Relaxed structures from a DFT study of the aqueous equilibrium [Co(C3H4N2)(H2O)5]³⁺ ⇌ [Co(C3H4N2)(OH)(H2O)4]²⁺ + H⁺; ligand, in any protonation state: pyrazole

They can include metastable forms and fragments. Learned potentials proposed many of the starting structures.

A dissolved species (3 C, 1 Co, 14 H, 2 N and 5 O atoms, charge +3, singlet), relaxed in B3LYP-D4 in a continuum of water:
25
pbc="F F F"
Co -0.7 -0.449 0.115
C 2.732 1.644 0.481
C 2.517 1.924 -0.865
C 1.325 1.265 -1.196
N 0.857 0.628 -0.111
N 1.717 0.866 0.896
H 3.523 1.935 1.168
H 3.138 2.526 -1.523
H 0.79 1.218 -2.139
O -0.241 -0.703 1.964
O -1.704 1.095 0.643
O -2.311 -1.503 0.368
O 0.319 -2.016 -0.298
O -1.159 -0.17 -1.72
H -2.636 -1.951 -0.435
H -2.667 0.948 0.579
H -0.92 -0.37 2.582
H -1.068 -0.969 -2.273
H -0.215 -2.75 -0.657
H 1.547 0.469 1.82
H -2.074 0.148 -1.847
H -1.513 1.902 0.129
H -2.231 -2.196 1.051
H 1.04 -1.863 -0.937
H -0.068 -1.632 2.206

A dissolved species (3 C, 1 Co, 14 H, 2 N and 5 O atoms, charge +3, singlet), relaxed in B3LYP-D4 in a continuum of water:
25
pbc="F F F"
Co 0.144 -0.709 0.423
C -1.338 2.305 -1.813
C -0.046 2.811 -1.699
C 0.651 1.876 -0.922
N -0.176 0.871 -0.592
N -1.375 1.144 -1.137
H -2.225 2.68 -2.319
H 0.343 3.733 -2.122
H 1.685 1.873 -0.589
O 0.502 -2.349 1.401
O 0.843 -1.562 -1.141
O 1.882 -0.056 0.885
O -1.597 -1.362 -0.067
O -0.666 0.1 1.959
H 1.361 -2.362 -0.927
H 1.952 0.269 1.802
H 1.107 -2.243 2.158
H -1.563 -2.137 -0.66
H -0.492 1.056 2.051
H -2.151 0.492 -1.02
H -2.159 -1.609 0.692
H -0.29 -2.801 1.748
H 1.42 -0.994 -1.685
H 2.591 -0.717 0.771
H -0.402 -0.308 2.805

A dissolved species (3 C, 1 Co, 14 H, 2 N and 5 O atoms, charge +3, singlet), relaxed in B3LYP-D4 in a continuum of water:
25
pbc="F F F"
Co 0.065 -0.741 0.409
C 0.209 2.791 -1.543
C -1.095 2.462 -1.899
C -1.343 1.222 -1.295
N -0.251 0.835 -0.617
N 0.68 1.794 -0.776
H 0.833 3.652 -1.776
H -1.779 3.041 -2.515
H -2.233 0.601 -1.313
O 0.406 -2.374 1.403
O 0.772 -1.62 -1.14
O 1.801 -0.074 0.88
O -1.666 -1.403 -0.083
O -0.745 0.071 1.941
H 1.357 -2.367 -0.912
H 1.914 0.121 1.829
H 1.05 -2.278 2.129
H -1.637 -2.292 -0.483
H -0.7 1.045 1.953
H 1.594 1.698 -0.334
H -2.28 -1.455 0.673
H -0.388 -2.781 1.797
H 1.277 -1.047 -1.747
H 2.533 -0.67 0.63
H -0.373 -0.232 2.791

A dissolved species (3 C, 1 Co, 14 H, 2 N and 5 O atoms, charge +3, singlet), relaxed in B3LYP-D4 in a continuum of water:
25
pbc="F F F"
Co -0.807 0.032 -0.246
C 3.154 0.062 0.538
C 2.8 -0.855 1.523
C 1.411 -1.002 1.412
N 0.962 -0.218 0.419
N 2.027 0.419 -0.101
H 4.114 0.483 0.245
H 3.458 -1.353 2.23
H 0.725 -1.62 1.983
O -1.468 -1.222 1.043
O -2.598 0.235 -0.973
O -1.118 1.421 1.035
O -0.559 -1.434 -1.454
O -0.13 1.273 -1.544
H 0.336 -1.502 -1.836
H -0.327 1.936 1.282
H -2.054 -0.81 1.705
H -0.343 1.032 -2.466
H -2.791 1.114 -1.348
H -0.441 2.19 -1.419
H 1.906 1.067 -0.88
H -1.967 -1.96 0.645
H -1.793 2.069 0.759
H -1.179 -1.403 -2.208
H -3.317 0.045 -0.342

A dissolved species (3 C, 1 Co, 14 H, 2 N and 5 O atoms, charge +3, singlet), relaxed in B3LYP-D4 in a continuum of water:
25
pbc="F F F"
Co 0.65 -0.335 0.429
C -2.604 1.402 -1.215
C -2.253 0.636 -2.323
C -1.099 -0.062 -1.941
N -0.78 0.269 -0.68
N -1.699 1.154 -0.253
H -3.422 2.098 -1.041
H -2.762 0.586 -3.282
H -0.494 -0.772 -2.497
O 2.064 -0.992 1.584
O -0.44 -1.772 1.073
O 1.809 1.011 -0.283
O 0.039 0.826 1.83
O 1.236 -1.499 -0.975
H -1.641 1.538 0.69
H 2.411 -0.332 2.213
H 2.839 -1.348 1.11
H -0.108 -2.136 1.916
H -1.379 -1.551 1.218
H 2.447 1.365 0.365
H 1.348 1.782 -0.664
H -0.196 0.358 2.654
H 0.674 1.524 2.079
H 2.142 -1.308 -1.284
H 1.218 -2.442 -0.723

A dissolved species (3 C, 1 Co, 14 H, 2 N and 5 O atoms, charge +3, singlet), relaxed in B3LYP-D4 in a continuum of water:
25
pbc="F F F"
Co -0.378 -0.687 0.318
C 1.244 0.741 -1.698
C 1.801 2.012 -1.895
C 1.431 2.754 -0.777
N 0.702 1.95 0.015
N 0.58 0.726 -0.532
H 1.287 -0.146 -2.323
H 2.394 2.344 -2.743
H 1.629 3.784 -0.489
O 0.108 -1.869 -1.111
O 1.219 -1.23 1.229
O -1.947 -0.227 -0.677
O -1.302 -2.149 1.2
O -0.855 0.505 1.743
H 0.263 2.156 0.912
H -0.657 -2.16 -1.642
H 0.562 -2.678 -0.808
H 1.796 -0.502 1.525
H 1.037 -1.775 2.018
H -2.036 0.726 -0.871
H -2.783 -0.499 -0.252
H -1.994 -1.872 1.829
H -1.727 -2.782 0.591
H -1.814 0.672 1.813
H -0.56 0.207 2.625

A dissolved species (3 C, 1 Co, 14 H, 2 N and 5 O atoms, charge +3, singlet), relaxed in B3LYP-D4 in a continuum of water:
25
pbc="F F F"
Co 0.679 0.192 -0.474
C -2.282 -0.751 2.104
C -3.002 -0.986 0.936
C -2.114 -0.705 -0.11
N -0.933 -0.325 0.403
N -1.049 -0.358 1.743
H -2.553 -0.834 3.155
H -4.033 -1.317 0.85
H -2.26 -0.755 -1.185
O 0.154 2.032 -0.413
O 2.327 0.658 -1.389
O -0.207 0.054 -2.169
O 1.172 -1.651 -0.655
O 1.551 0.316 1.231
H 0.262 -0.522 -2.802
H 2.128 -1.77 -0.814
H -0.49 2.249 0.287
H 2.987 1.116 -0.836
H 1.902 1.203 1.44
H -0.254 -0.112 2.333
H 0.945 -2.213 0.109
H 2.291 -0.31 1.345
H 2.198 1.219 -2.177
H 0.9 2.653 -0.304
H -0.32 0.918 -2.607

A dissolved species (3 C, 1 Co, 14 H, 2 N and 5 O atoms, charge +3, quintet), relaxed in B3LYP-D4 in a continuum of water:
25
pbc="F F F"
Co 0.068 -0.76 -0.309
C 0.525 3.138 0.882
C -0.556 2.829 1.766
C -0.874 1.509 1.495
N -0.063 1.034 0.516
N 0.776 2.047 0.174
H 1.095 4.057 0.742
H -1.017 3.501 2.484
H -1.634 0.867 1.935
O -1.454 -0.351 -1.65
O 1.686 -1.3 0.854
O -1.234 -1.591 1.026
O 1.416 0.014 -1.69
O 0.274 -2.621 -1.213
H 1.475 1.894 -0.56
H -2.203 0.169 -1.311
H -1.84 -1.13 -2.087
H 1.934 -2.239 0.797
H 1.638 -1.087 1.802
H -2.176 -1.358 0.95
H -1.192 -2.554 1.15
H 1.054 0.268 -2.556
H 2.212 -0.518 -1.866
H 0.597 -2.619 -2.131
H -0.506 -3.202 -1.202

A dissolved species (3 C, 1 Co, 14 H, 2 N and 5 O atoms, charge +3, quintet), relaxed in B3LYP-D4 in a continuum of water:
25
pbc="F F F"
Co -0.449 0.082 -0.69
C 1.725 -0.916 2.643
C 2.347 0.354 2.425
C 1.718 0.875 1.307
N 0.773 0.007 0.868
N 0.811 -1.071 1.697
H 1.895 -1.674 3.407
H 3.139 0.797 3.024
H 1.876 1.817 0.789
O 0.792 -1.066 -1.875
O -1.742 0.095 -2.32
O -1.874 1.154 0.364
O 0.367 1.819 -1.384
O -1.327 -1.697 -0.039
H -2.525 -0.476 -2.244
H 0.272 2.019 -2.331
H -2.176 -1.608 0.427
H 1.747 -0.888 -1.826
H -1.988 0.927 1.304
H 0.167 -1.851 1.534
H 0.563 -1.067 -2.821
H 0.176 2.642 -0.902
H -2.766 1.147 -0.026
H -2.067 0.963 -2.616
H -1.454 -2.383 -0.717

A dissolved species (3 C, 1 Co, 14 H, 2 N and 5 O atoms, charge +3, quintet), relaxed in B3LYP-D4 in a continuum of water:
25
pbc="F F F"
Co 0.105 -0.604 0.56
C -0.781 2.588 -1.862
C 0.169 1.979 -2.745
C 0.609 0.85 -2.075
N -0.005 0.766 -0.868
N -0.847 1.832 -0.778
H -1.38 3.492 -1.971
H 0.469 2.345 -3.724
H 1.33 0.094 -2.374
O 1.645 0.38 1.53
O -1.483 -1.696 -0.189
O -1.223 0.55 1.692
O 1.41 -1.767 -0.499
O 0.195 -1.976 2.126
H 2.268 0.883 0.978
H 2.321 -1.451 -0.619
H -2.221 -1.208 -0.595
H -1.979 0.081 2.083
H 0.461 -2.885 1.907
H -1.418 1.946 0.066
H 1.467 -2.712 -0.276
H -0.822 1.074 2.407
H -1.884 -2.33 0.429
H -0.595 -2.05 2.686
H 2.188 -0.181 2.111

A dissolved species with 12 outer waters (3 C, 1 Co, 38 H, 2 N and 17 O atoms, charge +3, singlet), relaxed in B3LYP-D4 in a continuum of water:
61
pbc="F F F"
Co 0.573 0.002 -0.61
C 4.068 1.945 -0.013
C 4.162 1.893 -1.4
C 2.99 1.245 -1.824
N 2.246 0.931 -0.757
N 2.906 1.36 0.328
H 4.733 2.35 0.748
H 4.967 2.274 -2.023
H 2.652 0.995 -2.825
O 0.929 -0.265 1.261
O -0.241 1.662 -0.139
O -1.069 -1.009 -0.545
O 1.445 -1.678 -0.967
O 0.258 0.328 -2.478
H -1.93 -0.504 -0.64
H -1.105 1.636 0.374
H 0.136 -0.108 1.848
H 0.418 -0.486 -3.019
H 1.358 -1.954 -1.913
H 2.515 1.174 1.252
H -0.673 0.639 -2.691
H -0.36 2.326 -0.882
H -1.158 -1.603 0.249
H 2.424 -1.677 -0.743
H 1.214 -1.204 1.473
O -1.246 -2.614 1.609
H -1.772 -3.428 1.578
H -0.309 -2.882 1.768
O 0.935 -2.03 -3.595
H 1.647 -2.067 -4.254
H 0.272 -2.679 -3.881
O 2.539 -3.08 4.414
H 1.926 -3.491 5.044
H 2.785 -2.237 4.829
O -0.654 3.393 -2.09
H -1.146 4.173 -1.79
H -1.31 2.834 -2.564
O -5.655 -1.14 -0.648
H -5.539 -2.045 -0.98
H -5.967 -1.255 0.264
O -3.339 0.32 -0.828
H -4.172 -0.202 -0.736
H -3.247 0.887 -0.026
O -1.233 -0.198 2.854
H -1.438 -1.13 2.608
H -1.087 -0.191 3.813
O -2.448 1.685 1.306
H -2.622 2.561 1.727
H -2.152 1.067 2.014
O -2.141 1.292 -3.014
H -2.726 0.954 -2.287
H -2.571 1.067 -3.853
O 1.464 -2.762 1.946
H 2.008 -3.277 1.331
H 1.863 -2.886 2.847
O -2.937 4.127 2.452
H -3.613 4.636 1.976
H -2.155 4.701 2.449
O 3.995 -1.754 -0.291
H 4.515 -1.053 -0.716
H 4.07 -1.57 0.66

A dissolved species (3 C, 1 Co, 13 H, 2 N and 5 O atoms, charge +2, singlet), relaxed in B3LYP-D4 in a continuum of water:
24
pbc="F F F"
Co -0.032 -0.596 -0.694
C 0.395 1.286 2.829
C -0.054 2.405 2.131
C -0.273 1.959 0.818
N 0.028 0.655 0.741
N 0.429 0.262 1.959
H 0.69 1.147 3.867
H -0.204 3.409 2.519
H -0.627 2.498 -0.056
O -0.834 0.773 -1.883
O 0.615 -1.912 0.424
O 1.712 -0.012 -1.274
O -0.021 -1.874 -2.174
O -1.813 -1.158 -0.212
H 0.703 -0.719 2.065
H -1.647 0.483 -2.332
H -0.228 1.061 -2.589
H 1.526 -2.123 0.162
H 2.335 0.164 -0.545
H 2.151 -0.661 -1.854
H -0.81 -1.826 -2.742
H 0.009 -2.784 -1.827
H -1.749 -1.946 0.36
H -2.301 -0.492 0.306

A dissolved species (3 C, 1 Co, 13 H, 2 N and 5 O atoms, charge +2, singlet), relaxed in B3LYP-D4 in a continuum of water:
24
pbc="F F F"
Co 0.268 0.853 -0.185
C -0.84 -3.006 -0.289
C -0.939 -2.874 1.094
C -0.582 -1.543 1.365
N -0.29 -0.924 0.213
N -0.448 -1.816 -0.775
H -1.018 -3.85 -0.953
H -1.231 -3.637 1.811
H -0.521 -1.013 2.31
O 2.128 0.344 -0.175
O 0.425 1.26 1.748
O 0.239 0.463 -1.987
O 0.769 2.695 -0.613
O -1.565 1.446 -0.118
H 1.467 3.058 -0.039
H 2.312 -0.455 0.354
H 1.264 1.688 1.993
H -0.526 0.904 -2.39
H -2.198 0.852 -0.561
H -0.273 -1.489 -1.73
H 2.407 0.131 -1.085
H -0.28 1.85 2.067
H -1.684 2.322 -0.53
H 1.115 2.741 -1.523

A dissolved species (3 C, 1 Co, 13 H, 2 N and 5 O atoms, charge +2, singlet), relaxed in B3LYP-D4 in a continuum of water:
24
pbc="F F F"
Co 0.282 0.851 -0.214
C -0.869 -2.998 -0.226
C -1.01 -2.821 1.148
C -0.657 -1.483 1.386
N -0.327 -0.901 0.225
N -0.458 -1.825 -0.737
H -1.033 -3.861 -0.868
H -1.327 -3.558 1.881
H -0.626 -0.926 2.319
O 2.105 0.204 -0.226
O 0.562 1.384 1.675
O 0.181 0.443 -2.009
O 0.82 2.669 -0.692
O -1.527 1.502 -0.089
H 1.471 3.068 -0.088
H 2.308 -0.211 -1.085
H -0.259 1.482 2.188
H -0.642 0.809 -2.367
H -2.196 0.921 -0.493
H -0.268 -1.527 -1.699
H 2.758 0.921 -0.122
H 1.133 0.79 2.192
H -1.631 2.373 -0.516
H 1.212 2.694 -1.583

A dissolved species (3 C, 1 Co, 13 H, 2 N and 5 O atoms, charge +2, singlet), relaxed in B3LYP-D4 in a continuum of water:
24
pbc="F F F"
Co 0.446 0.747 -0.18
C -0.782 -2.903 0.98
C -1.933 -2.592 0.262
C -1.707 -1.307 -0.257
N -0.497 -0.881 0.129
N 0.05 -1.852 0.874
H -0.496 -3.785 1.55
H -2.818 -3.209 0.13
H -2.345 -0.684 -0.879
O 1.373 2.436 -0.529
O 1.006 0.177 -1.932
O 1.938 -0.054 0.545
O -1.165 1.556 -1.006
O -0.099 1.382 1.56
H -1.906 1.697 -0.39
H 0.563 1.115 2.224
H 0.303 -0.246 -2.458
H 2.627 0.62 0.657
H 1.784 2.846 0.253
H 0.996 -1.706 1.235
H 1.715 -0.487 -1.836
H -0.96 2.435 -1.371
H -0.176 2.351 1.629
H 2.083 2.344 -1.189

A dissolved species (3 C, 1 Co, 13 H, 2 N and 5 O atoms, charge +2, singlet), relaxed in B3LYP-D4 in a continuum of water:
24
pbc="F F F"
Co 0.263 0.861 -0.162
C -0.822 -3 -0.37
C -0.906 -2.91 1.018
C -0.554 -1.586 1.325
N -0.279 -0.93 0.189
N -0.444 -1.793 -0.824
H -1.003 -3.824 -1.057
H -1.184 -3.696 1.715
H -0.484 -1.085 2.285
O 2.126 0.363 -0.212
O 0.465 1.204 1.779
O 0.195 0.532 -1.975
O 0.748 2.719 -0.539
O -1.569 1.444 -0.034
H 1.484 3.053 0.005
H 2.333 -0.435 0.308
H 1.276 1.689 2.01
H -0.594 0.961 -2.342
H -1.703 2.329 -0.421
H -0.283 -1.437 -1.771
H 2.38 0.157 -1.13
H -0.271 1.727 2.143
H -2.212 0.858 -0.474
H 1.04 2.798 -1.465

A dissolved species (3 C, 1 Co, 13 H, 2 N and 5 O atoms, charge +2, singlet), relaxed in B3LYP-D4 in a continuum of water:
24
pbc="F F F"
Co -0.332 0.696 -0.446
C 1.002 -1.896 2.323
C 1.58 -2.544 1.235
C 1.221 -1.778 0.114
N 0.475 -0.739 0.513
N 0.35 -0.822 1.846
H 1.007 -2.119 3.388
H 2.182 -3.45 1.248
H 1.459 -1.917 -0.936
O -1.831 -0.429 -0.896
O 1.23 1.789 -0.119
O 0.539 0.091 -2.128
O -1.118 2.199 -1.414
O -1.09 1.331 1.11
H -0.094 -0.174 -2.817
H -2.667 0.058 -1.016
H -1.531 1.974 -2.268
H 1.481 1.816 0.822
H -0.205 -0.099 2.312
H 1.113 0.762 -2.536
H 1.064 2.716 -0.372
H -1.807 2.627 -0.875
H -2.016 -1.121 -0.235
H -2.013 1.03 1.146

A dissolved species (3 C, 1 Co, 13 H, 2 N and 5 O atoms, charge +2, singlet), relaxed in B3LYP-D4 in a continuum of water:
24
pbc="F F F"
Co -0.42 -0.173 -0.698
C 0.824 0.834 2.991
C 2.02 0.24 2.597
C 1.796 -0.206 1.285
N 0.545 0.105 0.921
N -0.029 0.733 1.956
H 0.521 1.312 3.92
H 2.932 0.14 3.18
H 2.461 -0.727 0.601
O 1.247 -0.68 -1.648
O -0.14 1.682 -1.157
O -0.661 -2.025 -0.205
O -1.957 0.257 0.222
O -1.377 -0.499 -2.378
H -0.897 2.215 -0.851
H -1.755 0.296 -2.795
H 1.054 -0.957 -2.561
H -2.665 0.418 -0.42
H -1.518 -2.097 0.256
H -1.01 1.008 1.866
H -2.117 -1.125 -2.286
H 1.904 0.034 -1.724
H -0.706 -2.64 -0.96
H -0.052 1.854 -2.112

A dissolved species (3 C, 1 Co, 13 H, 2 N and 5 O atoms, charge +2, singlet), relaxed in B3LYP-D4 in a continuum of water:
24
pbc="F F F"
Co 0.323 0.748 -0.189
C -1.216 -2.966 -0.141
C -0.858 -2.948 1.204
C -0.263 -1.692 1.41
N -0.27 -1.008 0.259
N -0.848 -1.784 -0.666
H -1.697 -3.725 -0.755
H -1.004 -3.736 1.939
H 0.161 -1.26 2.313
O 2.149 0.122 -0.13
O 0.458 1.226 1.731
O 0.229 0.251 -1.961
O 0.958 2.552 -0.61
O -1.517 1.334 -0.223
H 0.277 3.14 -0.984
H 2.418 -0.107 -1.039
H 0.8 2.13 1.851
H 0.219 1.053 -2.507
H -1.862 1.314 -1.134
H -0.895 -1.432 -1.626
H 2.791 0.783 0.187
H -0.386 1.2 2.214
H -1.661 2.24 0.106
H 1.695 2.565 -1.248

A dissolved species (3 C, 1 Co, 13 H, 2 N and 5 O atoms, charge +2, quintet), relaxed in B3LYP-D4 in a continuum of water:
24
pbc="F F F"
Co -0.886 0.226 0.203
C 2.84 -1.596 0.449
C 2.39 -2.336 -0.645
C 1.104 -1.848 -0.909
N 0.793 -0.878 -0.031
N 1.859 -0.74 0.78
H 3.774 -1.621 1.007
H 2.925 -3.121 -1.173
H 0.391 -2.14 -1.675
O 0.024 1.644 -1.097
O -2.434 1.664 0.214
O 0.111 1.285 1.764
O -1.798 -0.851 1.307
O -1.711 -0.567 -1.577
H -0.264 2.569 -1.019
H -2.657 -0.548 1.654
H -0.361 1.258 2.614
H -1.541 -0.005 -2.353
H -2.226 2.484 0.693
H 1.834 -0.043 1.525
H -2.677 -0.668 -1.538
H 0.264 2.227 1.576
H 0.996 1.665 -1.104
H -2.749 1.941 -0.663

A dissolved species (3 C, 1 Co, 13 H, 2 N and 5 O atoms, charge +2, quintet), relaxed in B3LYP-D4 in a continuum of water:
24
pbc="F F F"
Co 0.425 -0.711 -0.104
C -2.149 2.375 0.887
C -1.531 3.095 -0.211
C -0.562 2.17 -0.715
N -0.611 1.072 -0.004
N -1.619 1.197 1.008
H -2.949 2.72 1.544
H -1.751 4.101 -0.567
H 0.134 2.294 -1.544
O 1.777 -0.081 -1.596
O -0.972 -1.424 1.364
O -0.813 -1.487 -1.633
O 1.444 -2.576 0.019
O 1.779 0.03 1.363
H -0.573 -1.789 2.17
H -0.541 -2.345 -1.998
H 2.287 -0.784 -2.03
H 1.384 0.38 2.179
H 0.907 -3.363 -0.168
H -1.446 -0.605 1.638
H -1.753 -1.583 -1.41
H 2.241 -2.668 -0.529
H 2.462 -0.597 1.65
H 2.43 0.581 -1.314

A dissolved species (3 C, 1 Co, 11 H, 2 N and 4 O atoms, charge +2, quintet), relaxed in B3LYP-D4 in a continuum of water:
21
pbc="F F F"
Co 0.19 1.127 -0.119
C 0.37 -2.945 0.5
C -0.111 -3.006 -0.81
C -0.253 -1.674 -1.207
N 0.12 -0.854 -0.202
N 0.495 -1.65 0.82
H 0.626 -3.725 1.214
H -0.329 -3.898 -1.391
H -0.597 -1.262 -2.152
O 1.179 0.934 1.729
O -1.157 1.188 -1.747
O -1.263 2 0.914
O 1.518 1.876 -1.006
H 0.817 -1.233 1.695
H 2.149 0.911 1.65
H 0.986 1.609 2.402
H -1.335 2.094 -2.053
H -2.031 0.796 -1.575
H -1.111 2.478 1.748
H -2.011 2.421 0.455
H 1.748 2.814 -0.867

A dissolved species (3 C, 1 Co, 13 H, 2 N and 5 O atoms, charge +2, quintet), relaxed in B3LYP-D4 in a continuum of water:
24
pbc="F F F"
Co 0.929 -0.117 0.044
C -2.826 1.579 0.585
C -2.711 1.909 -0.766
C -1.471 1.392 -1.161
N -0.872 0.789 -0.118
N -1.711 0.912 0.927
H -3.611 1.769 1.314
H -3.43 2.451 -1.374
H -0.98 1.42 -2.13
O 0.425 -0.612 2.058
O 2.594 -1.412 0.133
O 1.239 0.038 -2.042
O -0.087 -1.923 -0.451
O 1.929 1.303 0.482
H 0.919 -0.745 -2.522
H 0.36 -1.567 2.229
H 2.87 1.167 0.697
H 2.588 -2.046 0.869
H -1.021 -1.987 -0.19
H -1.448 0.515 1.83
H 2.754 -1.937 -0.67
H 1.059 -0.268 2.71
H 2.176 0.127 -2.283
H 0.328 -2.757 -0.172

A dissolved species with 12 outer waters (3 C, 1 Co, 37 H, 2 N and 17 O atoms, charge +2, singlet), relaxed in B3LYP-D4 in a continuum of water:
60
pbc="F F F"
Co -0.301 0.663 -0.07
C 0.253 3.078 3.111
C -0.451 4.013 2.356
C -0.762 3.354 1.154
N -0.275 2.109 1.192
N 0.333 1.956 2.375
H 0.697 3.13 4.103
H -0.707 5.031 2.637
H -1.302 3.707 0.28
O -1.148 1.823 -1.394
O 0.529 -0.408 1.227
O 1.398 1.212 -0.786
O -0.302 -0.752 -1.391
O -2.054 0.168 0.566
H 0.768 1.047 2.555
H -2.085 1.555 -1.611
H -0.651 1.775 -2.262
H 1.28 -0.875 0.836
H 1.916 1.831 -0.201
H 1.982 0.418 -0.967
H -1.191 -0.992 -1.764
H 0.12 -1.605 -1.098
H -2.285 -0.79 0.428
H -2.168 0.313 1.551
O -2.726 -1.521 -2.265
H -2.909 -2.021 -1.433
H -2.805 -2.151 -2.997
O -2.832 -2.406 0.272
H -2.132 -2.999 0.647
H -3.643 -2.6 0.767
O 5.429 -0.988 -0.587
H 5.922 -1.783 -0.845
H 5.543 -0.932 0.375
O 1.893 -0.374 -3.908
H 2.639 -0.199 -4.502
H 2.301 -0.603 -3.04
O 2.855 2.952 0.632
H 3.179 2.579 1.467
H 2.306 3.706 0.902
O 0.147 1.735 -3.726
H -0.475 1.615 -4.46
H 0.777 0.973 -3.792
O -3.597 1.078 -2.192
H -3.43 0.108 -2.252
H -4.29 1.176 -1.522
O -0.732 -3.743 1.368
H -0.638 -3.149 2.157
H -0.793 -4.648 1.709
O 0.953 -2.999 -0.658
H 0.919 -3.694 -1.333
H 0.423 -3.343 0.104
O -2.415 0.29 3.199
H -2.063 1.08 3.637
H -1.763 -0.427 3.391
O 2.81 -0.961 -1.36
H 2.347 -1.755 -1.025
H 3.751 -1.022 -1.065
O -0.548 -1.729 3.179
H -0.096 -1.21 2.436
H 0.103 -1.796 3.894

A dissolved species with 12 outer waters (3 C, 1 Co, 37 H, 2 N and 17 O atoms, charge +2, singlet), relaxed in B3LYP-D4 in a continuum of water:
60
pbc="F F F"
Co -0.575 -0.922 -0.067
C -2.73 -4.083 -1.335
C -2.623 -4.518 -0.017
C -1.888 -3.517 0.642
N -1.579 -2.55 -0.229
N -2.086 -2.904 -1.415
H -3.211 -4.518 -2.208
H -3.023 -5.433 0.411
H -1.57 -3.448 1.679
O 1.022 -1.883 -0.625
O -0.092 -1.376 1.797
O -0.998 -0.539 -1.848
O 0.37 0.742 0.118
O -2.138 -0.049 0.614
H 1.132 0.797 0.749
H 1.298 -1.636 -1.546
H -0.402 -0.683 2.403
H -1.307 0.385 -1.928
H -2.975 -0.318 0.14
H -1.969 -2.238 -2.185
H 1.772 -1.707 0.002
H 0.903 -1.413 1.891
H -2.098 0.95 0.572
H 0.649 1.229 -0.707
O -0.173 3.741 1.877
H 0.631 3.774 1.31
H 0.059 3.113 2.594
O 2.542 -1.396 1.501
H 3.225 -1.943 1.963
H 2.768 -0.449 1.625
O 1.149 -1.087 -3.181
H 0.98 -1.798 -3.817
H 0.246 -0.816 -2.806
O 4.363 -2.997 2.75
H 4.449 -2.814 3.7
H 5.266 -2.91 2.404
O 1.013 2.359 -1.884
H 0.075 2.467 -2.166
H 1.512 2.005 -2.663
O 2.432 1.323 1.791
H 2.512 2.177 1.309
H 1.882 1.518 2.583
O 2.104 3.614 0.266
H 2.668 4.372 0.056
H 1.769 3.264 -0.596
O 0.601 1.843 3.819
H 0.858 2.152 4.702
H -0.025 1.118 3.977
O -1.697 2.252 -2.159
H -1.961 2.502 -1.24
H -2.32 2.697 -2.753
O -2.171 2.615 0.501
H -1.432 3.056 1.012
H -2.997 3.003 0.828
O 2.322 1.223 -3.991
H 3.281 1.163 -3.863
H 1.972 0.322 -3.774
O -4.389 -0.805 -0.586
H -5.114 -0.175 -0.45
H -4.281 -0.85 -1.55
